Relaxed structures from a DFT study of Ga on Zn's site at the inversion domain boundary of the type IDB* on (10-10) in ZnO (P63mc)

They can include metastable forms and reference structures, such as a clean host or a free molecule. Learned potentials proposed many of the starting structures, and made any amorphous part.

A guest at one site (GaO144Zn143, charge +1), relaxed in r2SCAN:
288
Lattice="9.7068 0 0 0 10.4233 0 0 0 33.7427" pbc="T T T"
O 0.006 3.186 0.88
O 3.23 3.186 0.88
O 6.471 3.199 0.877
Zn 3.237 5.171 0.868
Zn 6.471 5.178 0.865
Zn 9.705 5.171 0.868
O 0.003 8.41 0.889
O 3.233 8.41 0.889
O 6.471 8.413 0.883
Zn 3.259 10.377 0.861
Zn 6.471 10.39 0.869
Zn 9.684 10.377 0.861
O 4.849 0.593 1.822
O 8.093 0.593 1.822
Zn 1.618 2.586 1.794
Zn 4.858 2.574 1.796
Zn 8.084 2.574 1.796
O 1.618 5.802 1.824
O 4.851 5.794 1.815
O 8.092 5.794 1.815
Zn 1.618 7.762 1.779
Zn 4.859 7.768 1.799
Zn 8.084 7.768 1.798
O 1.618 0.552 1.911
O 1.618 3.172 3.673
O 4.848 3.183 3.678
O 8.094 3.183 3.678
Zn 1.618 5.157 3.68
Zn 4.855 5.17 3.679
Zn 8.088 5.17 3.679
O 4.849 8.411 3.674
O 8.094 8.411 3.674
O 1.618 8.51 3.676
Ga 1.618 10.383 3.68
Zn 4.875 10.379 3.672
Zn 8.067 10.379 3.672
O 0.084 0.555 4.559
O 3.152 0.555 4.559
O 6.471 0.595 4.612
Zn 3.24 2.586 4.608
Zn 6.471 2.577 4.612
Zn 9.703 2.586 4.608
O 0.009 5.807 4.603
O 3.227 5.807 4.603
O 6.471 5.8 4.605
Zn 3.255 7.765 4.613
Zn 6.471 7.771 4.603
Zn 9.688 7.765 4.613
O 0.001 3.206 6.459
O 3.235 3.206 6.459
O 6.471 3.22 6.466
Zn 0 5.193 6.499
Zn 3.236 5.193 6.499
Zn 6.471 5.202 6.499
O 0.006 8.427 6.459
O 3.23 8.427 6.459
O 6.471 8.424 6.461
Zn 0.003 10.396 6.527
Zn 3.233 10.396 6.527
Zn 6.471 10.401 6.505
O 1.618 0.602 7.388
O 4.848 0.601 7.377
O 8.095 0.601 7.377
Zn 1.618 2.636 7.401
Zn 4.858 2.636 7.396
Zn 8.085 2.636 7.396
O 1.618 5.794 7.397
O 4.85 5.802 7.394
O 8.093 5.802 7.394
Zn 1.618 7.819 7.396
Zn 4.855 7.829 7.39
Zn 8.088 7.829 7.39
O 1.618 2.67 9.349
O 4.853 2.666 9.347
O 8.089 2.666 9.347
O 1.618 7.877 9.346
O 4.852 7.881 9.343
O 8.09 7.881 9.343
Zn 1.618 0.647 9.383
Zn 4.852 0.643 9.373
Zn 8.09 0.643 9.373
Zn 1.618 5.849 9.384
Zn 4.853 5.854 9.379
Zn 8.09 5.854 9.379
O 0 0.037 10.268
O 3.236 0.037 10.268
O 6.471 0.038 10.263
Zn 3.238 3.27 10.278
Zn 6.471 3.27 10.275
Zn 9.705 3.27 10.278
O 3.237 5.248 10.276
O 6.471 5.249 10.273
O 9.705 5.248 10.276
Zn 0 8.479 10.274
Zn 3.236 8.479 10.274
Zn 6.471 8.48 10.271
O 0 2.642 12.138
O 3.236 2.642 12.138
O 6.471 2.642 12.136
O 0 7.856 12.136
O 3.236 7.856 12.136
O 6.471 7.856 12.133
Zn -0.001 0.667 12.158
Zn 3.236 0.667 12.158
Zn 6.471 0.668 12.154
Zn 0 5.881 12.162
Zn 3.236 5.881 12.162
Zn 6.471 5.881 12.16
O 1.618 0.034 13.069
O 4.855 0.034 13.068
O 8.088 0.034 13.068
Zn 1.618 3.267 13.082
Zn 4.854 3.267 13.082
Zn 8.088 3.267 13.082
O 1.618 5.245 13.073
O 4.854 5.245 13.072
O 8.088 5.245 13.072
Zn 1.618 8.478 13.082
Zn 4.854 8.478 13.081
Zn 8.088 8.478 13.081
Zn 4.854 0.658 14.949
Zn 8.089 0.658 14.95
O 1.618 2.636 14.941
O 4.854 2.636 14.94
O 8.089 2.636 14.94
O 1.618 7.849 14.94
O 4.854 7.849 14.939
O 8.089 7.849 14.939
Zn 1.618 0.659 14.95
Zn 1.618 5.87 14.953
Zn 4.854 5.87 14.952
Zn 8.089 5.871 14.952
O 0 0.03 15.873
O 3.236 0.03 15.873
O 6.471 0.03 15.874
Zn 0 3.263 15.882
Zn 3.236 3.263 15.882
Zn 6.471 3.263 15.882
O 0 5.241 15.875
O 3.236 5.241 15.875
O 6.471 5.241 15.876
Zn 0 8.475 15.882
Zn 3.236 8.475 15.882
Zn 6.471 8.475 15.882
Zn 0 0.657 17.748
Zn 3.236 0.657 17.748
Zn 6.471 0.657 17.748
O 0 2.636 17.744
O 3.236 2.636 17.744
O 6.471 2.636 17.745
Zn 0 5.869 17.749
Zn 3.236 5.869 17.749
Zn 6.471 5.869 17.75
O 0 7.848 17.744
O 3.236 7.848 17.744
O 6.471 7.848 17.744
O 1.618 0.031 18.678
O 4.854 0.031 18.678
O 8.089 0.031 18.678
Zn 1.618 3.265 18.68
Zn 4.854 3.265 18.68
Zn 8.089 3.265 18.68
O 1.618 5.243 18.679
O 4.854 5.243 18.679
O 8.089 5.243 18.679
Zn 1.618 8.477 18.68
Zn 4.854 8.477 18.68
Zn 8.089 8.477 18.68
Zn 1.618 0.662 20.549
Zn 4.854 0.662 20.548
Zn 8.089 0.662 20.549
O 1.618 2.641 20.548
O 4.854 2.641 20.548
O 8.089 2.641 20.548
Zn 1.618 5.873 20.549
Zn 4.854 5.874 20.549
Zn 8.089 5.874 20.549
O 1.618 7.853 20.549
O 4.854 7.853 20.549
O 8.089 7.853 20.549
O 0 0.038 21.482
O 3.236 0.038 21.482
O 6.471 0.038 21.482
Zn 0 3.275 21.473
Zn 3.236 3.275 21.473
Zn 6.471 3.275 21.472
O 0 5.25 21.482
O 3.236 5.25 21.482
O 6.471 5.25 21.482
Zn 0 8.487 21.473
Zn 3.236 8.487 21.473
Zn 6.471 8.487 21.473
O 0 2.645 23.348
O 3.236 2.645 23.348
O 6.471 2.645 23.348
O 0 7.857 23.349
O 3.236 7.857 23.349
O 6.471 7.857 23.349
Zn 0 0.665 23.355
Zn 3.236 0.665 23.355
Zn 6.471 0.665 23.355
Zn 0 5.877 23.354
Zn 3.236 5.877 23.354
Zn 6.471 5.877 23.354
O 1.618 0.065 24.272
O 4.854 0.065 24.273
O 8.089 0.065 24.273
Zn 1.618 3.248 24.253
Zn 4.854 3.249 24.253
Zn 8.089 3.249 24.253
O 1.618 5.277 24.271
O 4.854 5.277 24.272
O 8.089 5.277 24.272
Zn 1.618 8.46 24.255
Zn 4.854 8.46 24.255
Zn 8.089 8.46 24.255
Zn 1.618 0.031 26.233
Zn 4.855 0.031 26.234
Zn 8.088 0.031 26.234
O 1.618 3.213 26.229
O 4.854 3.213 26.229
O 8.089 3.213 26.229
Zn 1.618 5.243 26.232
Zn 4.854 5.243 26.233
Zn 8.089 5.243 26.233
O 1.618 8.425 26.231
O 4.854 8.425 26.232
O 8.089 8.425 26.232
Zn 0 2.609 27.128
Zn 3.236 2.609 27.128
Zn 6.471 2.609 27.129
Zn 0 7.82 27.131
Zn 3.236 7.82 27.131
Zn 6.471 7.821 27.133
O 0 0.628 27.157
O 3.236 0.628 27.157
O 6.471 0.628 27.161
O 0 5.84 27.155
O 3.236 5.84 27.155
O 6.471 5.84 27.157
O 0 3.223 29.02
O 3.236 3.223 29.02
O 6.471 3.223 29.021
Zn 0 5.198 29.012
Zn 3.236 5.198 29.012
Zn 6.471 5.198 29.014
O 0 8.434 29.024
O 3.236 8.434 29.024
O 6.471 8.435 29.026
Zn 0 10.408 29.013
Zn 3.236 10.408 29.013
Zn 6.471 10.41 29.018
Zn 1.618 2.592 29.931
Zn 4.854 2.593 29.934
Zn 8.089 2.593 29.933
Zn 1.618 7.803 29.936
Zn 4.853 7.805 29.939
Zn 8.09 7.805 29.939
O 1.618 0.613 29.958
O 4.851 0.614 29.961
O 8.091 0.614 29.961
O 1.618 5.825 29.955
O 4.853 5.826 29.956
O 8.09 5.826 29.956
O 1.618 3.21 31.819
O 4.853 3.21 31.822
O 8.09 3.21 31.822
Zn 1.618 5.188 31.805
Zn 4.854 5.189 31.808
Zn 8.088 5.189 31.808
O 1.618 8.419 31.827
O 4.851 8.426 31.828
O 8.092 8.426 31.828
Zn 1.618 10.394 31.803
Zn 4.851 10.402 31.812
Zn 8.091 10.402 31.812
Zn 0.001 2.582 32.729
Zn 3.236 2.582 32.729
Zn 6.471 2.58 32.735
Zn -0.001 7.784 32.737
Zn 3.237 7.785 32.738
Zn 6.471 7.792 32.738
O 0.01 0.601 32.773
O 3.226 0.601 32.773
O 6.471 0.601 32.762
O 0.001 5.808 32.761
O 3.235 5.808 32.761
O 6.471 5.814 32.757

A guest at one site (GaO144Zn143, charge +1), relaxed in r2SCAN:
288
Lattice="9.7068 0 0 0 10.4233 0 0 0 33.7427" pbc="T T T"
O 0.083 3.15 0.924
O 3.152 3.15 0.924
O 6.471 3.189 0.872
Zn 3.24 5.185 0.87
Zn 6.471 5.175 0.866
Zn 9.702 5.186 0.87
O 0.008 8.4 0.881
O 3.227 8.4 0.881
O 6.471 8.393 0.878
Zn 3.255 10.361 0.864
Zn 6.471 10.368 0.874
Zn 9.687 10.361 0.864
O 4.848 0.584 1.809
O 8.094 0.584 1.81
O 1.617 0.683 1.809
Ga 1.617 2.555 1.806
Zn 4.875 2.551 1.815
Zn 8.067 2.551 1.815
O 1.617 5.769 1.811
O 4.848 5.78 1.806
O 8.094 5.78 1.806
Zn 1.617 7.753 1.807
Zn 4.854 7.766 1.808
Zn 8.087 7.766 1.808
O 1.618 3.156 3.572
O 4.849 3.197 3.662
O 8.093 3.197 3.662
Zn 1.618 5.191 3.692
Zn 4.858 5.179 3.69
Zn 8.084 5.179 3.69
O 1.618 8.406 3.661
O 4.851 8.399 3.669
O 8.091 8.399 3.669
Zn 1.618 10.367 3.708
Zn 4.859 10.373 3.688
Zn 8.083 10.373 3.688
O 0.002 0.594 4.596
O 3.233 0.594 4.595
O 6.471 0.596 4.601
Zn 3.258 2.557 4.616
Zn 6.471 2.57 4.609
Zn 9.684 2.557 4.616
O 0.005 5.792 4.604
O 3.23 5.792 4.604
O 6.471 5.806 4.607
Zn 3.237 7.774 4.61
Zn 6.471 7.782 4.613
Zn 9.705 7.774 4.611
O 0.01 3.221 6.446
O 3.226 3.221 6.446
O 6.471 3.222 6.458
Zn 0 5.205 6.51
Zn 3.235 5.205 6.51
Zn 6.471 5.203 6.504
O 0.001 8.428 6.46
O 3.234 8.428 6.46
O 6.471 8.434 6.465
Zn -0.001 10.407 6.502
Zn 3.236 10.407 6.502
Zn 6.471 10.415 6.5
O 1.618 0.597 7.39
O 4.851 0.604 7.388
O 8.091 0.604 7.388
Zn 1.618 2.624 7.396
Zn 4.851 2.633 7.387
Zn 8.091 2.633 7.387
O 1.618 5.81 7.399
O 4.853 5.809 7.397
O 8.089 5.809 7.397
Zn 1.618 7.841 7.396
Zn 4.854 7.841 7.394
Zn 8.088 7.841 7.394
O 1.618 2.672 9.346
O 4.851 2.677 9.34
O 8.091 2.677 9.34
O 1.618 7.887 9.349
O 4.853 7.886 9.348
O 8.089 7.886 9.348
Zn 1.618 0.643 9.377
Zn 4.853 0.648 9.373
Zn 8.089 0.648 9.373
Zn 1.618 5.86 9.384
Zn 4.853 5.859 9.381
Zn 8.089 5.859 9.381
O 3.237 0.044 10.272
O 6.471 0.045 10.27
O 9.705 0.044 10.273
Zn 0 3.274 10.273
Zn 3.236 3.274 10.273
Zn 6.471 3.274 10.269
O 0 5.254 10.277
O 3.236 5.254 10.277
O 6.471 5.254 10.275
Zn 3.237 8.487 10.275
Zn 6.471 8.488 10.273
Zn 9.706 8.487 10.275
O 0 2.649 12.137
O 3.236 2.649 12.137
O 6.471 2.649 12.134
O 0 7.861 12.139
O 3.236 7.861 12.139
O 6.471 7.861 12.137
Zn 0 0.674 12.157
Zn 3.236 0.674 12.157
Zn 6.471 0.674 12.155
Zn 0 5.886 12.16
Zn 3.236 5.886 12.16
Zn 6.471 5.886 12.159
O 1.618 0.04 13.072
O 4.854 0.04 13.072
O 8.088 0.04 13.072
Zn 1.618 3.272 13.08
Zn 4.854 3.272 13.079
Zn 8.088 3.272 13.079
O 1.618 5.251 13.074
O 4.854 5.251 13.074
O 8.088 5.251 13.074
Zn 1.618 8.484 13.081
Zn 4.854 8.484 13.081
Zn 8.088 8.484 13.081
Zn 1.618 0.664 14.95
Zn 4.853 0.664 14.949
Zn 8.089 0.664 14.949
O 1.618 2.642 14.941
O 4.854 2.642 14.941
O 8.089 2.642 14.941
O 1.618 7.854 14.942
O 4.853 7.854 14.942
O 8.089 7.854 14.942
Zn 1.618 5.876 14.951
Zn 4.853 5.876 14.951
Zn 8.089 5.876 14.951
O 0 0.035 15.876
O 3.236 0.035 15.876
O 6.471 0.035 15.876
Zn 0 3.268 15.88
Zn 3.236 3.268 15.88
Zn 6.471 3.268 15.88
O 0 5.247 15.877
O 3.236 5.247 15.877
O 6.471 5.247 15.877
Zn 0 8.48 15.881
Zn 3.236 8.48 15.881
Zn 6.471 8.48 15.881
Zn 0 0.663 17.748
Zn 3.235 0.663 17.747
Zn 6.471 0.663 17.748
O 0 2.641 17.746
O 3.235 2.641 17.746
O 6.471 2.641 17.746
Zn 0 5.874 17.748
Zn 3.235 5.874 17.748
Zn 6.471 5.874 17.748
O 0 7.853 17.746
O 3.235 7.853 17.746
O 6.471 7.853 17.746
O 1.618 0.036 18.681
O 4.853 0.036 18.68
O 8.089 0.036 18.68
Zn 1.618 3.27 18.679
Zn 4.853 3.27 18.679
Zn 8.089 3.27 18.679
O 1.618 5.248 18.681
O 4.853 5.248 18.681
O 8.089 5.248 18.681
Zn 1.618 8.481 18.679
Zn 4.853 8.481 18.679
Zn 8.089 8.481 18.679
Zn 1.618 0.666 20.548
Zn 4.853 0.666 20.548
Zn 8.089 0.666 20.548
Zn 1.618 5.878 20.548
Zn 4.853 5.878 20.548
Zn 8.089 5.878 20.548
O 8.089 7.857 20.55
O 1.618 2.645 20.551
O 4.853 2.645 20.55
O 8.089 2.645 20.55
O 1.618 7.857 20.55
O 4.853 7.857 20.55
O 0 0.043 21.484
O 3.235 0.043 21.484
O 6.471 0.043 21.484
Zn 0 3.279 21.472
Zn 3.235 3.279 21.472
Zn 6.471 3.279 21.472
O 0 5.254 21.484
O 3.235 5.254 21.484
O 6.471 5.254 21.484
Zn 0 8.491 21.471
Zn 3.235 8.491 21.471
Zn 6.471 8.491 21.471
O -0.001 7.86 23.35
O 3.236 7.86 23.35
O 6.471 7.86 23.35
Zn 0 0.669 23.354
Zn 3.236 0.669 23.354
Zn 6.471 0.669 23.354
O -0.001 2.649 23.351
O 3.236 2.649 23.351
O 6.471 2.649 23.351
Zn 0 5.88 23.353
Zn 3.236 5.88 23.353
Zn 6.471 5.88 23.353
O 1.618 0.069 24.275
O 4.853 0.069 24.275
O 8.089 0.069 24.275
Zn 1.618 3.251 24.253
Zn 4.854 3.251 24.254
Zn 8.088 3.251 24.254
O 1.618 5.279 24.273
O 4.853 5.279 24.274
O 8.089 5.279 24.274
Zn 1.618 8.464 24.252
Zn 4.853 8.464 24.252
Zn 8.089 8.464 24.252
Zn 1.618 0.032 26.233
Zn 4.854 0.032 26.234
Zn 8.088 0.032 26.234
O 1.618 3.214 26.234
O 4.854 3.214 26.235
O 8.087 3.214 26.234
Zn 1.618 5.244 26.231
Zn 4.854 5.244 26.231
Zn 8.088 5.244 26.231
O 1.618 8.426 26.231
O 4.854 8.426 26.231
O 8.088 8.426 26.231
Zn -0.001 2.607 27.128
Zn 3.236 2.607 27.128
Zn 6.471 2.608 27.133
Zn -0.001 7.819 27.126
Zn 3.236 7.819 27.126
Zn 6.471 7.82 27.128
O 0 0.627 27.16
O 3.235 0.627 27.16
O 6.471 0.627 27.163
O 0 5.838 27.157
O 3.235 5.838 27.157
O 6.471 5.839 27.158
O 3.236 3.215 29.027
O 6.471 3.216 29.033
O 9.705 3.215 29.027
Zn -0.001 5.19 29.008
Zn 3.236 5.19 29.008
Zn 6.471 5.192 29.01
O -0.001 8.428 29.022
O 3.236 8.428 29.022
O 6.471 8.429 29.025
Zn 3.236 10.402 29.013
Zn 6.471 10.403 29.016
Zn 9.706 10.402 29.012
Zn 1.617 2.581 29.93
Zn 4.852 2.583 29.939
Zn 8.09 2.583 29.939
Zn 1.617 7.794 29.93
Zn 4.853 7.794 29.934
Zn 8.089 7.794 29.933
O 1.617 0.604 29.96
O 4.852 0.606 29.963
O 8.09 0.606 29.963
O 1.617 5.815 29.953
O 4.852 5.815 29.955
O 8.09 5.815 29.955
O 1.617 3.2 31.829
O 4.847 3.199 31.84
O 8.095 3.199 31.84
Zn 1.617 5.18 31.8
Zn 4.857 5.181 31.803
Zn 8.084 5.181 31.803
O 1.618 8.399 31.823
O 4.849 8.406 31.825
O 8.092 8.406 31.824
Zn 1.618 10.373 31.803
Zn 4.854 10.381 31.809
Zn 8.088 10.381 31.809
Zn 0.003 2.552 32.715
Zn 3.232 2.552 32.715
Zn 6.471 2.554 32.734
Zn 0 7.77 32.739
Zn 3.235 7.771 32.739
Zn 6.471 7.779 32.739
O 0.005 0.586 32.763
O 3.229 0.586 32.763
O 6.471 0.582 32.76
O 0 5.786 32.761
O 3.235 5.786 32.761
O 6.471 5.799 32.753

A guest at one site (GaO144Zn143, charge +1), relaxed in r2SCAN:
288
Lattice="9.7068 0 0 0 10.4233 0 0 0 33.7427" pbc="T T T"
O 0 3.162 0.872
O 3.231 3.173 0.876
O 6.476 3.173 0.876
Zn 0 5.147 0.876
Zn 3.237 5.159 0.875
Zn 6.47 5.159 0.875
O 3.231 8.401 0.873
O 6.476 8.401 0.873
O 0 8.499 0.874
Ga 0 10.372 0.876
Zn 3.258 10.368 0.867
Zn 6.449 10.368 0.867
O 1.534 0.544 1.758
O 8.173 0.544 1.758
O 4.854 0.584 1.811
Zn 1.622 2.58 1.813
Zn 4.854 2.569 1.817
Zn 8.085 2.579 1.812
O 1.61 5.795 1.802
O 4.854 5.788 1.804
O 8.098 5.795 1.802
Zn 1.638 7.755 1.818
Zn 4.854 7.762 1.808
Zn 8.07 7.756 1.818
O 1.618 3.184 3.664
O 4.854 3.198 3.672
O 8.09 3.184 3.664
Zn 1.618 5.17 3.689
Zn 4.854 5.178 3.689
Zn 8.089 5.17 3.689
O 1.612 8.408 3.662
O 4.854 8.404 3.665
O 8.095 8.408 3.662
Zn 1.615 10.375 3.713
Zn 4.854 10.377 3.693
Zn 8.092 10.374 3.713
O 0 0.6 4.596
O 3.229 0.599 4.585
O 6.478 0.599 4.585
Zn 0 2.577 4.62
Zn 3.24 2.577 4.616
Zn 6.467 2.577 4.616
O 0 5.799 4.602
O 3.232 5.806 4.6
O 6.475 5.806 4.6
Zn 0 7.77 4.617
Zn 3.237 7.778 4.611
Zn 6.47 7.778 4.611
O 0 3.224 6.466
O 3.235 3.225 6.465
O 6.473 3.225 6.464
Zn 0 5.205 6.505
Zn 3.235 5.207 6.501
Zn 6.472 5.207 6.501
O 0 8.437 6.46
O 3.235 8.439 6.458
O 6.473 8.439 6.458
Zn 0 10.416 6.506
Zn 3.235 10.418 6.496
Zn 6.472 10.418 6.496
O 1.619 0.604 7.389
O 4.854 0.606 7.383
O 8.088 0.604 7.389
Zn 1.619 2.635 7.397
Zn 4.854 2.637 7.394
Zn 8.089 2.635 7.397
O 1.618 5.815 7.394
O 4.854 5.816 7.391
O 8.089 5.815 7.394
Zn 1.619 7.845 7.393
Zn 4.854 7.846 7.389
Zn 8.088 7.845 7.393
O 1.618 2.673 9.35
O 4.854 2.672 9.348
O 8.089 2.673 9.35
O 1.618 7.887 9.347
O 4.854 7.888 9.345
O 8.089 7.887 9.347
Zn 1.619 0.646 9.375
Zn 4.854 0.646 9.37
Zn 8.089 0.646 9.375
Zn 1.618 5.859 9.377
Zn 4.854 5.86 9.374
Zn 8.089 5.859 9.377
O 0 0.043 10.272
O 3.237 0.043 10.271
O 6.47 0.043 10.271
Zn 0 3.275 10.274
Zn 3.237 3.275 10.273
Zn 6.471 3.275 10.273
O 0 5.255 10.274
O 3.237 5.255 10.273
O 6.471 5.255 10.273
Zn 0 8.486 10.273
Zn 3.237 8.486 10.272
Zn 6.471 8.486 10.272
O 0 2.648 12.139
O 3.236 2.648 12.139
O 6.471 2.648 12.139
O 0 7.86 12.138
O 3.236 7.86 12.138
O 6.471 7.86 12.138
Zn 0 0.673 12.155
Zn 3.236 0.673 12.155
Zn 6.471 0.673 12.154
Zn 0 5.885 12.157
Zn 3.236 5.885 12.156
Zn 6.471 5.885 12.156
O 1.619 0.039 13.071
O 4.854 0.039 13.072
O 8.089 0.039 13.071
Zn 1.618 3.272 13.079
Zn 4.854 3.272 13.08
Zn 8.089 3.272 13.079
O 1.618 5.251 13.073
O 4.854 5.251 13.073
O 8.089 5.251 13.073
Zn 1.618 8.483 13.079
Zn 4.854 8.483 13.079
Zn 8.089 8.483 13.079
Zn 1.618 0.663 14.948
Zn 4.854 0.663 14.948
Zn 8.089 0.663 14.948
O 1.618 2.641 14.942
O 4.854 2.641 14.942
O 8.089 2.641 14.942
Zn 1.618 5.875 14.949
Zn 4.854 5.875 14.949
Zn 8.089 5.875 14.948
O 1.618 7.853 14.942
O 4.854 7.853 14.942
O 8.089 7.853 14.942
O 0 0.034 15.876
O 3.236 0.034 15.876
O 6.472 0.034 15.876
Zn 0 3.267 15.879
Zn 3.236 3.267 15.879
Zn 6.472 3.267 15.879
O 0 5.246 15.876
O 3.236 5.246 15.876
O 6.472 5.246 15.876
Zn 0 8.479 15.879
Zn 3.236 8.479 15.879
Zn 6.472 8.479 15.879
Zn 0 0.662 17.746
Zn 3.236 0.662 17.746
Zn 6.472 0.662 17.746
O 0 2.64 17.746
O 3.236 2.64 17.746
O 6.472 2.64 17.746
Zn 0 5.874 17.746
Zn 3.236 5.874 17.746
Zn 6.472 5.874 17.746
O 0 7.852 17.746
O 3.236 7.852 17.746
O 6.472 7.852 17.746
O 1.618 0.036 18.68
O 4.854 0.036 18.68
O 8.089 0.036 18.681
Zn 1.618 3.269 18.676
Zn 4.854 3.269 18.676
Zn 8.089 3.269 18.676
O 1.618 5.247 18.68
O 4.854 5.247 18.68
O 8.089 5.247 18.68
Zn 1.618 8.481 18.677
Zn 4.854 8.481 18.677
Zn 8.089 8.481 18.677
Zn 1.618 0.666 20.546
Zn 4.854 0.666 20.546
Zn 8.089 0.666 20.546
O 1.618 2.645 20.549
O 4.854 2.645 20.549
O 8.089 2.645 20.549
Zn 1.618 5.878 20.545
Zn 4.854 5.878 20.545
Zn 8.089 5.878 20.546
O 4.854 7.857 20.55
O 1.618 7.857 20.55
O 8.089 7.857 20.55
O 0 0.043 21.484
O 3.236 0.043 21.485
O 6.471 0.043 21.485
Zn 0 3.28 21.468
Zn 3.236 3.28 21.468
Zn 6.471 3.28 21.468
O 0 5.255 21.483
O 3.236 5.255 21.483
O 6.471 5.255 21.483
Zn 0 8.491 21.469
Zn 3.236 8.491 21.47
Zn 6.471 8.491 21.47
O 0 2.649 23.348
O 3.236 2.649 23.348
O 6.471 2.649 23.348
O 0 7.862 23.35
Zn 0 0.669 23.352
Zn 3.237 0.669 23.353
Zn 6.471 0.669 23.353
Zn 0 5.881 23.351
Zn 3.236 5.882 23.351
Zn 6.471 5.882 23.352
O 3.237 7.862 23.351
O 6.471 7.862 23.351
Zn 1.618 3.254 24.247
Zn 4.854 3.254 24.249
Zn 8.089 3.254 24.247
O 1.618 0.069 24.275
O 4.854 0.071 24.279
O 8.089 0.069 24.275
O 1.618 5.281 24.273
O 4.854 5.281 24.274
O 8.089 5.281 24.273
Zn 1.618 8.464 24.251
Zn 4.854 8.466 24.253
Zn 8.089 8.464 24.251
Zn 1.619 0.031 26.231
Zn 4.854 0.032 26.237
Zn 8.089 0.031 26.231
O 1.618 3.212 26.228
O 4.854 3.213 26.229
O 8.089 3.212 26.228
Zn 1.619 5.243 26.23
Zn 4.854 5.243 26.231
Zn 8.089 5.243 26.23
O 1.618 8.425 26.232
O 4.854 8.426 26.235
O 8.089 8.425 26.232
Zn 0 2.605 27.12
Zn 3.236 2.606 27.122
Zn 6.471 2.606 27.122
Zn 0 7.815 27.125
Zn 3.235 7.817 27.128
Zn 6.472 7.817 27.128
O 0 0.624 27.161
O 3.234 0.625 27.165
O 6.474 0.625 27.165
O 0 5.835 27.158
O 3.235 5.837 27.159
O 6.472 5.837 27.159
O 0 3.211 29.018
O 3.235 3.211 29.02
O 6.472 3.211 29.02
Zn 0 5.186 29.009
Zn 3.237 5.187 29.011
Zn 6.471 5.187 29.011
O 0 8.42 29.026
O 3.233 8.426 29.027
O 6.474 8.426 29.027
Zn 0 10.392 29.007
Zn 3.234 10.4 29.016
Zn 6.474 10.4 29.016
Zn 1.618 2.582 29.925
Zn 4.854 2.58 29.93
Zn 8.09 2.582 29.925
Zn 1.619 7.784 29.933
Zn 4.854 7.792 29.934
Zn 8.088 7.784 29.933
O 1.608 0.6 29.972
O 4.854 0.601 29.961
O 8.099 0.6 29.972
O 1.617 5.808 29.96
O 4.854 5.814 29.955
O 8.09 5.808 29.96
O 1.612 3.181 31.821
O 4.854 3.194 31.818
O 8.095 3.181 31.821
Zn 1.62 5.166 31.809
Zn 4.854 5.173 31.806
Zn 8.088 5.166 31.809
O 1.616 8.406 31.83
O 4.854 8.408 31.824
O 8.092 8.406 31.83
Zn 1.641 10.372 31.802
Zn 4.854 10.384 31.809
Zn 8.066 10.372 31.802
Zn 0 2.58 32.735
Zn 3.241 2.568 32.737
Zn 6.467 2.568 32.737
Zn 0 7.756 32.72
Zn 3.241 7.762 32.74
Zn 6.466 7.762 32.74
O 3.232 0.587 32.762
O 6.476 0.587 32.762
O 0 5.796 32.764
O 3.233 5.788 32.756
O 6.474 5.788 32.756
O 0 0.546 32.852
